Relaxed crystal structures

TbCu3S3 (R-3), relaxed in HSE06:
{"group": "R-3", "cell": {"a": 6.737, "c": 19.142}, "sites": [["Tb", "6c", 0, 0, 0.1664], ["Cu", "18f", 0.0008, 0.3361, 0.623], ["S", "18f", 0.0012, 0.3372, 0.4164]]}

Cu7B6S6 (R-3), relaxed in HSE06:
{"group": "R-3", "cell": {"a": 14.662, "c": 8.966}, "sites": [["Cu", "18f", 0.1252, 0.1991, 0.5015], ["Cu", "18f", 0.3308, 0.2619, 0.1467], ["Cu", "6c", 0, 0, 0.3714], ["B", "18f", 0.0786, 0.0633, 0.15], ["B", "18f", 0.0262, 0.1256, 0.0377], ["S", "18f", 0.1786, 0.1516, 0.2958], ["S", "18f", 0.0614, 0.2638, 0.076]]}

Cu4BS3 (R-3), relaxed in HSE06:
{"group": "R-3", "cell": {"a": 6.604, "c": 20.103}, "sites": [["B", "6c", 0, 0, 0.4571], ["Cu", "6c", 0, 0, 0.2474], ["Cu", "18f", 0.0221, 0.2993, 0.6436], ["S", "18f", 0.0007, 0.288, 0.4252]]}

Cu2BeS2 (P-4m2), relaxed in HSE06:
{"group": "P-4m2", "cell": {"a": 3.66, "c": 5.376}, "sites": [["Be", "1a", 0, 0, 0], ["Cu", "1c", 0.5, 0.5, 0.5], ["Cu", "1d", 0, 0, 0.5], ["S", "2g", 0, 0.5, 0.2126]]}
